Relaxed surfaces of Sc2Zr3N4 (P-3m1)

Miller indices refer to the conventional cell with roughly a = 3.2 Å, c = 13.1 Å. A slab's termination, or an adsorbate's site, needn't be the most stable one. Unless it was free, the lattice is the bulk crystal's, which may come from another functional.

A (10-13) slab (16 N, 8 Sc and 12 Zr atoms, net moment 1.9 μB), relaxed in r2SCAN:
36
Lattice="3.2283 0 0 1.6141 15.5518 0 0 0 22.7251" pbc="T T F"
Zr 3.228 3.232 7.58
N 1.614 1.766 7.651
Sc 3.228 0.146 7.857
N 3.228 14.113 7.854
N 3.228 7.776 8.028
N 3.228 10.996 7.955
Zr 1.614 12.577 8.013
Zr 1.614 6.277 8.119
Sc 1.614 9.401 8.068
N 3.228 0.256 10.006
Zr 1.614 1.875 9.955
N 1.614 12.643 10.119
N 1.614 9.428 10.195
Sc 3.228 14.29 10.165
N 1.614 6.254 10.298
Sc 3.228 7.845 10.32
Zr 3.228 11.01 10.258
Zr 3.228 4.626 10.365
Zr 3.228 0.371 12.36
Sc 1.614 12.704 12.406
N 3.228 14.295 12.427
Zr 1.614 9.539 12.467
N 3.228 11.121 12.53
Sc 1.614 6.259 12.56
N 3.228 7.906 12.607
N 3.228 4.742 12.719
Zr 1.614 3.123 12.771
Zr 3.228 14.273 14.606
Zr 3.228 7.972 14.712
Sc 3.228 11.148 14.657
N 1.614 12.773 14.697
N 1.614 9.553 14.77
Sc 3.228 4.852 14.868
N 1.614 6.436 14.871
Zr 3.228 1.766 15.145
N 1.614 3.232 15.074

A (10-13) slab with CO added as an adsorbate (1 C, 32 N, 1 O, 16 Sc and 24 Zr atoms, net moment 2 μB), relaxed in r2SCAN with the first 36 atoms held:
74
Lattice="6.4565 0 0 1.6141 15.5518 0 0 0 22.7251" pbc="T T F"
Zr 3.228 3.232 6.33
Zr 6.457 3.232 6.33
N 1.614 1.766 6.401
N 4.842 1.766 6.401
Sc 3.228 0.146 6.607
Sc 6.457 0.146 6.607
N 3.228 14.113 6.604
N 6.457 14.113 6.604
N 3.228 10.996 6.705
N 6.457 10.996 6.705
N 3.228 7.776 6.778
N 6.457 7.776 6.778
Sc 1.614 9.401 6.818
Sc 4.842 9.401 6.818
Zr 1.614 12.577 6.763
Zr 4.842 12.577 6.763
Zr 1.614 6.277 6.869
Zr 4.842 6.277 6.869
Zr 1.614 1.875 8.705
Zr 4.842 1.875 8.705
N 3.228 0.256 8.756
N 6.457 0.256 8.756
N 1.614 9.428 8.945
N 4.842 9.428 8.945
N 1.614 12.643 8.869
N 4.842 12.643 8.869
Sc 3.228 14.29 8.915
Sc 6.457 14.29 8.915
N 1.614 6.254 9.048
N 4.842 6.254 9.048
Zr 3.228 11.01 9.008
Zr 6.457 11.01 9.008
Zr 3.228 4.626 9.115
Zr 6.457 4.626 9.115
Sc 3.228 7.845 9.07
Sc 6.457 7.845 9.07
Zr 3.246 0.371 11.135
Zr 6.465 0.372 11.09
Zr 1.611 9.531 11.206
Zr 4.842 9.531 11.208
Sc 1.634 12.7 11.168
Sc 4.861 12.709 11.168
N 3.244 14.288 11.198
N 6.494 14.313 11.218
Sc 1.597 6.267 11.303
Sc 4.824 6.266 11.303
N 3.22 7.903 11.348
N 6.448 7.904 11.347
N 3.24 11.115 11.269
N 6.457 11.118 11.267
Zr 1.566 3.131 11.512
Zr 4.791 3.128 11.533
N 3.199 4.749 11.462
N 6.423 4.754 11.459
Sc 3.234 11.14 13.4
Sc 6.465 11.14 13.395
N 1.637 12.645 13.352
Zr 6.57 14.249 13.448
Zr 3.277 14.264 13.416
Zr 3.216 7.979 13.455
Zr 6.444 7.983 13.454
N 1.611 9.542 13.511
N 4.836 9.542 13.511
N 4.871 12.735 13.484
Sc 3.184 4.878 13.614
Sc 6.412 4.904 13.603
N 1.586 6.453 13.618
N 4.819 6.454 13.611
N 1.57 3.321 13.81
Zr 6.35 1.91 13.907
N 4.694 3.276 13.884
Zr 3.044 1.802 13.951
C 1.635 15.387 14.447
O 1.256 0.384 14.876

A (10-13) slab with CO added as an adsorbate (1 C, 32 N, 1 O, 16 Sc and 24 Zr atoms, net moment 2.7 μB), relaxed in r2SCAN with the first 36 atoms held:
74
Lattice="6.4565 0 0 1.6141 15.5518 0 0 0 22.7251" pbc="T T F"
Zr 3.228 3.232 6.33
Zr 6.457 3.232 6.33
N 1.614 1.766 6.401
N 4.842 1.766 6.401
Sc 3.228 0.146 6.607
Sc 6.457 0.146 6.607
N 3.228 14.113 6.604
N 6.457 14.113 6.604
N 3.228 10.996 6.705
N 6.457 10.996 6.705
N 3.228 7.776 6.778
N 6.457 7.776 6.778
Sc 1.614 9.401 6.818
Sc 4.842 9.401 6.818
Zr 1.614 12.577 6.763
Zr 4.842 12.577 6.763
Zr 1.614 6.277 6.869
Zr 4.842 6.277 6.869
Zr 1.614 1.875 8.705
Zr 4.842 1.875 8.705
N 3.228 0.256 8.756
N 6.457 0.256 8.756
N 1.614 9.428 8.945
N 4.842 9.428 8.945
N 1.614 12.643 8.869
N 4.842 12.643 8.869
Sc 3.228 14.29 8.915
Sc 6.457 14.29 8.915
N 1.614 6.254 9.048
N 4.842 6.254 9.048
Zr 3.228 11.01 9.008
Zr 6.457 11.01 9.008
Zr 3.228 4.626 9.115
Zr 6.457 4.626 9.115
Sc 3.228 7.845 9.07
Sc 6.457 7.845 9.07
Zr 3.25 0.361 11.105
Zr 6.466 0.363 11.071
Zr 1.612 9.531 11.213
Zr 4.841 9.535 11.216
Sc 1.631 12.724 11.177
Sc 4.859 12.737 11.191
N 3.255 14.313 11.151
N 6.475 14.303 11.194
Sc 1.598 6.268 11.314
Sc 4.826 6.266 11.314
N 3.235 11.13 11.272
N 6.46 11.127 11.27
N 3.222 7.906 11.355
N 6.448 7.908 11.355
Zr 1.564 3.127 11.51
N 3.208 4.732 11.478
N 6.421 4.737 11.471
Zr 4.8 3.113 11.563
Sc 3.233 11.17 13.397
Sc 6.461 11.184 13.4
N 1.617 12.714 13.408
N 4.888 12.774 13.443
Zr 3.256 14.305 13.422
Zr 6.562 14.313 13.424
Zr 3.218 7.985 13.463
Zr 6.448 7.991 13.463
N 1.611 9.554 13.515
N 4.836 9.554 13.512
Sc 3.194 4.852 13.625
Sc 6.411 4.862 13.625
N 1.593 6.454 13.621
N 4.82 6.458 13.616
N 1.536 3.3 13.766
N 4.773 3.295 13.835
Zr 6.365 1.762 13.967
Zr 2.994 1.721 14.075
C 1.483 0.437 14.853
O 1.889 15.286 14.914

A (10-13) slab (16 N, 8 Sc and 12 Zr atoms, net moment 2 μB), relaxed in RPBE:
36
Lattice="3.2566 0 0 1.6283 15.6775 0 0 0 22.8002" pbc="T T F"
N 1.628 1.793 7.641
Zr 3.257 3.239 7.588
N 3.257 14.221 7.845
Sc 3.257 0.13 7.867
N 3.257 7.81 8.019
N 3.257 11.072 7.952
Zr 1.628 12.671 8.03
Zr 1.628 6.329 8.139
Sc 1.628 9.48 8.082
N 3.257 0.261 10.04
Zr 1.628 1.877 9.973
N 1.628 12.736 10.148
N 1.628 9.503 10.228
Sc 3.257 14.4 10.189
N 1.628 6.286 10.324
Zr 3.257 11.094 10.283
Zr 3.257 4.657 10.401
Sc 3.257 7.898 10.353
Zr 3.257 0.366 12.4
Sc 1.628 12.803 12.447
Zr 1.628 9.607 12.517
N 3.257 14.415 12.477
Sc 1.628 6.3 12.611
N 3.257 11.198 12.572
N 3.257 7.965 12.652
Zr 1.628 3.146 12.828
N 3.257 4.762 12.76
Sc 3.257 11.221 14.718
Zr 3.257 14.372 14.661
Zr 3.257 8.03 14.77
N 1.628 9.629 14.849
N 1.628 12.891 14.781
Sc 3.257 4.893 14.934
N 1.628 6.48 14.955
Zr 3.257 1.784 15.212
N 1.628 3.231 15.159

A (10-13) slab with N added as an adsorbate (33 N, 16 Sc and 24 Zr atoms, net moment 2.8 μB), relaxed in RPBE with the first 36 atoms held:
73
Lattice="6.5131 0 0 1.6283 15.6775 0 0 0 22.8002" pbc="T T F"
Zr 3.257 3.239 6.338
Zr 6.513 3.239 6.338
N 1.628 1.793 6.391
N 4.885 1.793 6.391
Sc 3.257 0.13 6.617
Sc 6.513 0.13 6.617
N 3.257 14.221 6.595
N 6.513 14.221 6.595
N 3.257 11.072 6.702
N 6.513 11.072 6.702
N 3.257 7.81 6.769
N 6.513 7.81 6.769
Sc 1.628 9.48 6.832
Sc 4.885 9.48 6.832
Zr 1.628 12.671 6.78
Zr 4.885 12.671 6.78
Zr 1.628 6.329 6.889
Zr 4.885 6.329 6.889
Zr 1.628 1.877 8.723
Zr 4.885 1.877 8.723
N 3.257 0.261 8.79
N 6.513 0.261 8.79
N 1.628 12.736 8.898
N 4.885 12.736 8.898
Sc 3.257 14.4 8.939
Sc 6.513 14.4 8.939
N 1.628 9.503 8.978
N 4.885 9.503 8.978
Zr 3.257 11.094 9.033
Zr 6.513 11.094 9.033
N 1.628 6.286 9.074
N 4.885 6.286 9.074
Sc 3.257 7.898 9.103
Sc 6.513 7.898 9.103
Zr 3.257 4.657 9.151
Zr 6.513 4.657 9.151
Zr 3.256 0.357 11.127
Zr 6.517 0.357 11.126
Sc 1.612 12.819 11.213
Sc 4.901 12.819 11.213
N 3.256 14.405 11.227
N 6.512 14.452 11.214
Zr 1.626 9.604 11.267
Zr 4.887 9.605 11.267
N 3.257 11.2 11.317
N 6.514 11.213 11.328
Sc 1.628 6.3 11.364
Sc 4.885 6.302 11.364
N 3.257 7.966 11.401
N 6.513 7.966 11.404
N 3.249 4.75 11.52
N 6.52 4.75 11.52
Zr 1.625 3.137 11.626
Zr 4.882 3.142 11.566
Zr 3.257 14.338 13.4
Zr 3.258 8.036 13.52
Zr 6.513 8.04 13.522
Sc 3.256 11.231 13.466
Sc 6.513 11.253 13.47
N 1.651 12.869 13.53
N 4.862 12.869 13.53
Zr 6.513 14.478 13.52
N 1.628 9.625 13.593
N 4.885 9.625 13.592
Sc 3.247 4.888 13.694
Sc 6.52 4.89 13.694
N 1.628 6.493 13.7
N 4.884 6.491 13.706
N 1.628 3.28 13.915
N 4.884 3.288 13.86
Zr 3.331 1.74 14.061
Zr 6.436 1.741 14.061
N 4.885 0.461 14.714

A (10-13) slab with N added as an adsorbate (33 N, 16 Sc and 24 Zr atoms, net moment 2.1 μB), relaxed in RPBE with the first 36 atoms held:
73
Lattice="6.5131 0 0 1.6283 15.6775 0 0 0 22.8002" pbc="T T F"
Zr 3.257 3.239 6.338
Zr 6.513 3.239 6.338
N 1.628 1.793 6.391
N 4.885 1.793 6.391
Sc 3.257 0.13 6.617
Sc 6.513 0.13 6.617
N 3.257 14.221 6.595
N 6.513 14.221 6.595
N 3.257 11.072 6.702
N 6.513 11.072 6.702
N 3.257 7.81 6.769
N 6.513 7.81 6.769
Sc 1.628 9.48 6.832
Sc 4.885 9.48 6.832
Zr 1.628 12.671 6.78
Zr 4.885 12.671 6.78
Zr 1.628 6.329 6.889
Zr 4.885 6.329 6.889
Zr 1.628 1.877 8.723
Zr 4.885 1.877 8.723
N 3.257 0.261 8.79
N 6.513 0.261 8.79
N 1.628 12.736 8.898
N 4.885 12.736 8.898
Sc 3.257 14.4 8.939
Sc 6.513 14.4 8.939
N 1.628 9.503 8.978
N 4.885 9.503 8.978
Zr 3.257 11.094 9.033
Zr 6.513 11.094 9.033
N 1.628 6.286 9.074
N 4.885 6.286 9.074
Sc 3.257 7.898 9.103
Sc 6.513 7.898 9.103
Zr 3.257 4.657 9.151
Zr 6.513 4.657 9.151
Zr 3.258 0.367 11.138
Zr 6.514 0.374 11.149
Sc 1.628 12.794 11.204
Sc 4.885 12.786 11.199
Sc 1.628 6.309 11.348
Sc 4.885 6.31 11.349
Zr 1.628 9.596 11.255
Zr 4.884 9.6 11.256
N 3.251 11.192 11.313
N 6.519 11.192 11.314
N 3.268 14.414 11.259
N 6.5 14.415 11.259
N 3.257 7.963 11.393
N 6.512 7.964 11.393
N 3.256 4.778 11.504
N 6.513 4.778 11.497
Zr 1.63 3.168 11.574
Zr 4.881 3.169 11.573
Zr 3.286 14.338 13.439
Zr 6.484 14.338 13.44
Zr 3.256 8.035 13.512
Zr 6.513 8.04 13.513
Sc 3.252 11.203 13.463
Sc 6.518 11.204 13.462
N 4.885 12.762 13.453
N 1.629 9.614 13.587
N 4.885 9.611 13.586
N 1.628 12.816 13.563
Sc 3.257 4.946 13.676
Sc 6.513 4.947 13.679
N 1.628 6.498 13.699
N 4.884 6.497 13.7
Zr 3.256 1.895 13.984
Zr 6.512 1.9 13.978
N 1.58 3.303 13.958
N 4.932 3.304 13.958
N 4.885 15.565 14.075

A (0001) slab (4 N, 2 Sc and 3 Zr atoms, net moment 1.9 μB), relaxed in r2SCAN:
9
Lattice="3.2283 0 0 -1.6141 2.7958 0 0 0 25.4133" pbc="T T F"
Zr 0 1.864 7.536
N 0 0 8.816
Sc 1.614 0.932 10.05
N 0 1.864 11.442
Zr 0 0 12.707
N 1.614 0.932 13.971
Sc 0 1.864 15.364
N 0 0 16.597
Zr 1.614 0.932 17.878

A (10-13) slab (20 N, 10 Sc and 15 Zr atoms, net moment 1.9 μB), relaxed in r2SCAN:
45
Lattice="3.2283 0 0 1.6141 15.5518 0 0 0 25.0795" pbc="T T F"
N 1.614 1.777 7.629
Zr 3.228 3.248 7.567
Sc 3.228 0.149 7.831
N 3.228 14.105 7.832
N 3.228 10.99 7.988
Zr 1.614 12.575 8.006
Zr 1.614 6.275 8.141
N 3.228 7.783 8.061
Sc 1.614 9.394 8.098
Zr 1.614 1.886 9.928
N 3.228 0.252 9.974
N 1.614 12.633 10.115
Sc 3.228 14.288 10.143
N 1.614 9.454 10.237
N 1.614 6.254 10.316
Zr 3.228 11.024 10.289
Zr 3.228 4.623 10.39
Sc 3.228 7.841 10.358
Zr 3.228 0.354 12.288
N 3.228 14.306 12.37
Zr 1.614 9.521 12.54
N 3.228 11.138 12.51
Sc 1.614 12.76 12.467
Sc 1.614 6.281 12.613
N 3.228 7.903 12.57
N 3.228 4.736 12.709
Zr 1.614 3.136 12.791
Sc 3.228 11.2 14.722
Zr 3.228 14.419 14.69
Zr 3.228 8.018 14.791
N 1.614 9.587 14.843
N 1.614 12.787 14.764
Sc 3.228 4.753 14.936
N 1.614 6.409 14.965
N 1.614 3.238 15.106
Zr 3.228 1.604 15.152
Zr 1.614 12.766 16.938
Sc 1.614 9.647 16.981
N 3.228 11.259 17.018
Zr 1.614 6.466 17.073
N 3.228 8.052 17.092
Sc 1.614 3.34 17.249
N 3.228 4.936 17.247
Zr 1.614 0.242 17.512
N 3.228 1.713 17.451

A (10-14) slab (20 N, 10 Sc and 15 Zr atoms, net moment 3.8 μB), relaxed in r2SCAN:
45
Lattice="3.2283 0 0 0 17.2213 0 0 0 24.5969" pbc="T T F"
Zr 1.614 5.538 7.548
N 0 7.035 7.655
Sc 1.614 8.62 7.896
N 0 10.223 8.003
Zr 1.614 11.792 8.238
N 0 13.323 8.278
Sc 1.614 14.906 8.489
N 0 16.528 8.499
Zr 1.614 0.788 8.594
Zr 0 3.557 9.532
N 1.614 5.213 9.667
Sc 0 6.772 9.915
N 1.614 8.398 10.023
Zr 0 9.95 10.28
N 1.614 11.565 10.335
Sc 0 13.201 10.604
N 1.614 14.727 10.631
Zr 0 16.344 10.796
Zr 1.614 1.755 11.62
N 0 3.365 11.788
Sc 1.614 4.921 11.907
N 0 6.538 12.117
Zr 1.614 8.144 12.298
N 0 9.75 12.48
Sc 1.614 11.367 12.69
N 0 12.923 12.809
Zr 1.614 14.533 12.977
Zr 0 17.165 13.801
N 1.614 1.561 13.966
Sc 0 3.087 13.993
N 1.614 4.723 14.262
Zr 0 6.338 14.317
N 1.614 7.889 14.574
Sc 0 9.516 14.682
N 1.614 11.075 14.93
Zr 0 12.731 15.065
Zr 1.614 15.499 16.003
Sc 1.614 1.381 16.108
N 0 16.981 16.098
N 0 2.965 16.319
Zr 1.614 4.496 16.359
N 0 6.065 16.594
Sc 1.614 7.667 16.701
N 0 9.253 16.942
Zr 1.614 10.75 17.049

A (10-12) slab (16 N, 8 Sc and 12 Zr atoms, net moment 2.7 μB), relaxed in r2SCAN:
36
Lattice="3.2283 0 0 0 14.24 0 0 0 25.4813" pbc="T T F"
Zr 0 3.76 7.551
N 1.614 2.39 7.883
Sc 0 0.871 8.412
N 1.614 13.572 8.663
Zr 0 12.095 9.063
N 1.614 10.542 9.27
Sc 0 8.995 9.642
N 1.614 7.428 9.879
Zr 1.614 2.997 10.137
Zr 0 5.928 10.099
N 0 1.38 10.515
Sc 1.614 14.147 10.9
N 0 12.518 11.131
Zr 1.614 10.939 11.532
N 0 9.377 11.739
Sc 1.614 7.81 12.091
N 0 6.254 12.362
Zr 1.614 4.7 12.714
Zr 0 1.855 12.767
N 1.614 0.301 13.119
Sc 0 12.985 13.39
N 1.614 11.419 13.743
Zr 0 9.856 13.949
N 1.614 8.278 14.351
Sc 0 6.649 14.581
N 1.614 5.176 14.966
Zr 0 3.559 15.345
Zr 1.614 0.627 15.382
N 0 13.367 15.602
Sc 1.614 11.801 15.839
N 0 10.254 16.211
Zr 1.614 8.7 16.419
N 0 7.223 16.818
Sc 1.614 5.684 17.069
N 0 4.166 17.599
Zr 1.614 2.796 17.931

A (10-15) slab (24 N, 12 Sc and 18 Zr atoms, net moment 6.3 μB), relaxed in r2SCAN:
54
Lattice="3.2283 0 0 1.6141 19.1551 0 0 0 27.0593" pbc="T T F"
Zr 1.614 4.891 7.597
N 3.228 6.345 7.852
Sc 1.614 7.883 8.273
N 3.228 9.462 8.544
Zr 1.614 10.989 8.95
N 3.228 12.508 9.162
Zr 3.228 2.692 9.348
Sc 1.614 14.055 9.542
N 1.614 4.279 9.7
N 3.228 15.667 9.731
Zr 1.614 17.132 9.985
Sc 3.228 5.807 10.069
N 1.614 7.417 10.391
Zr 3.228 8.942 10.762
N 1.614 10.528 11.024
Zr 1.614 0.626 11.223
N 3.228 2.231 11.539
Sc 3.228 12.124 11.454
N 1.614 13.641 11.651
Sc 1.614 3.755 11.866
Zr 3.228 15.232 11.992
N 3.228 5.362 12.271
Zr 1.614 6.922 12.605
N 3.228 8.477 12.957
Zr 1.614 17.758 13.1
Sc 1.614 10.066 13.334
N 1.614 0.181 13.44
N 3.228 11.606 13.62
Sc 3.228 1.721 13.725
Zr 1.614 13.184 13.959
N 1.614 3.31 14.102
Zr 3.228 4.865 14.454
N 1.614 6.425 14.789
Zr 3.228 15.71 15.068
Sc 3.228 8.032 15.194
N 1.614 17.301 15.408
N 1.614 9.556 15.52
Sc 3.228 18.818 15.606
Zr 3.228 11.161 15.836
N 3.228 1.259 16.035
Zr 1.614 2.845 16.297
N 3.228 4.37 16.669
Sc 1.614 5.98 16.991
Zr 1.614 13.81 17.075
N 3.228 15.275 17.328
N 3.228 7.508 17.359
Sc 1.614 16.887 17.517
Zr 1.614 9.095 17.711
N 3.228 18.434 17.897
Zr 3.228 0.798 18.109
N 1.614 2.325 18.516
Sc 3.228 3.904 18.786
N 1.614 5.441 19.208
Zr 3.228 6.896 19.463

A (10-16) slab (24 N, 12 Sc and 18 Zr atoms, net moment 8.1 μB), relaxed in r2SCAN:
54
Lattice="3.2283 0 0 0 21.2814 0 0 0 27.2225" pbc="T T F"
Zr 1.614 4.326 7.613
N 0 5.751 8.008
Sc 1.614 7.238 8.573
N 0 8.777 8.998
Zr 0 2.011 9.169
Zr 1.614 10.261 9.546
N 1.614 3.524 9.656
N 0 11.751 9.899
Sc 0 5 10.162
Sc 1.614 13.239 10.423
N 1.614 6.577 10.638
N 0 14.83 10.739
Zr 1.614 21.005 10.833
Zr 1.614 16.253 11.098
Zr 0 8.053 11.157
N 0 1.264 11.295
N 1.614 9.607 11.566
Sc 1.614 2.775 11.758
Sc 0 11.15 12.149
N 0 4.344 12.312
N 1.614 12.646 12.496
Zr 0 18.769 12.532
Zr 1.614 5.861 12.793
Zr 0 14.203 12.977
N 1.614 20.347 12.959
N 0 7.385 13.287
Sc 0 0.561 13.411
Sc 1.614 8.946 13.812
N 1.614 2.122 13.936
Zr 1.614 16.586 14.245
N 0 10.442 14.264
Zr 0 3.646 14.429
Zr 1.614 12.019 14.691
N 0 18.143 14.726
N 1.614 5.164 14.91
Sc 1.614 19.639 15.073
Sc 0 6.732 15.464
N 0 21.182 15.657
N 1.614 8.243 15.928
Zr 1.614 1.454 16.066
Zr 0 14.536 16.124
Zr 0 9.784 16.39
N 1.614 15.958 16.483
N 0 2.931 16.584
Sc 0 17.55 16.799
Sc 1.614 4.507 17.06
N 1.614 19.038 17.324
N 0 5.984 17.566
Zr 0 20.528 17.677
Zr 1.614 7.496 18.053
N 1.614 0.73 18.224
Sc 0 2.269 18.65
N 1.614 3.757 19.215
Zr 0 5.182 19.61

A (10-13) slab with N2Sc2Zr3 beyond the crystal's formula (18 N, 10 Sc and 15 Zr atoms, net moment 4.1 μB), relaxed in r2SCAN:
43
Lattice="3.2283 0 0 1.6141 15.5518 0 0 0 25.0795" pbc="T T F"
Zr 3.228 3.237 7.536
N 1.614 1.79 7.61
Sc 3.228 0.138 7.828
N 3.228 14.126 7.827
N 3.228 10.959 7.967
Zr 1.614 12.597 8.01
Zr 1.614 6.055 8.121
Sc 1.614 9.493 8.05
Zr 1.614 1.913 9.915
N 3.228 0.264 9.97
N 1.614 12.64 10.109
Sc 3.228 14.293 10.137
N 1.614 9.435 10.221
N 1.614 6.225 10.343
Zr 3.228 11.005 10.28
Zr 3.228 4.646 10.432
Sc 3.228 7.812 10.399
Zr 3.228 0.367 12.275
N 3.228 14.311 12.344
Sc 1.614 12.761 12.439
Zr 1.614 9.521 12.54
N 3.228 11.139 12.514
Sc 1.614 6.28 12.641
N 3.228 7.902 12.565
N 3.228 4.731 12.735
Zr 1.614 3.123 12.805
Zr 3.228 14.395 14.648
Sc 3.228 11.23 14.681
N 1.614 12.817 14.736
Zr 3.228 8.036 14.799
Sc 3.228 4.749 14.943
N 1.614 9.606 14.858
N 1.614 6.402 14.97
N 1.614 3.226 15.109
Zr 3.228 1.576 15.164
Sc 1.614 9.548 17.029
Zr 1.614 12.986 16.958
Zr 1.614 6.444 17.07
N 3.228 8.082 17.112
Sc 1.614 3.351 17.252
N 3.228 4.915 17.252
Zr 1.614 0.252 17.544
N 3.228 1.699 17.47

A (10-13) slab with N4Sc4Zr2 beyond the crystal's formula (20 N, 12 Sc and 14 Zr atoms, net moment 1.1 μB), relaxed in r2SCAN:
46
Lattice="3.2283 0 0 1.6141 15.5518 0 0 0 27.0565" pbc="T T F"
N 3.228 0.103 7.658
Sc 1.614 1.552 7.665
N 1.614 12.474 7.763
Sc 3.228 11.052 7.891
Zr 3.228 14.08 7.856
Zr 3.228 3.378 9.719
N 1.614 1.794 9.789
Sc 3.228 0.232 9.981
N 3.228 14.157 9.964
N 3.228 10.92 10.051
Zr 1.614 12.518 10.092
Sc 1.614 9.306 10.22
Zr 1.614 6.241 10.314
N 3.228 7.733 10.26
Zr 1.614 1.878 12.084
N 3.228 0.272 12.188
Zr 3.228 11.04 12.346
N 1.614 12.636 12.343
Sc 3.228 14.263 12.259
N 1.614 9.44 12.409
N 1.614 6.242 12.485
Sc 3.228 7.832 12.523
Zr 3.228 4.611 12.592
Zr 3.228 0.387 14.464
Sc 1.614 12.717 14.534
N 3.228 11.109 14.648
N 3.228 14.307 14.571
N 3.228 7.913 14.713
Zr 1.614 9.509 14.711
Sc 1.614 6.286 14.798
N 3.228 4.726 14.869
Zr 1.614 3.119 14.972
Zr 3.228 14.308 16.743
Sc 3.228 11.243 16.837
N 1.614 12.816 16.796
Zr 3.228 8.031 16.965
N 1.614 9.63 17.005
Sc 3.228 4.765 17.076
N 1.614 6.392 17.093
Zr 3.228 1.62 17.337
N 1.614 3.204 17.267
Zr 1.614 6.469 19.201
Sc 1.614 9.497 19.166
N 3.228 8.075 19.293
Sc 1.614 3.446 19.391
N 3.228 4.895 19.398
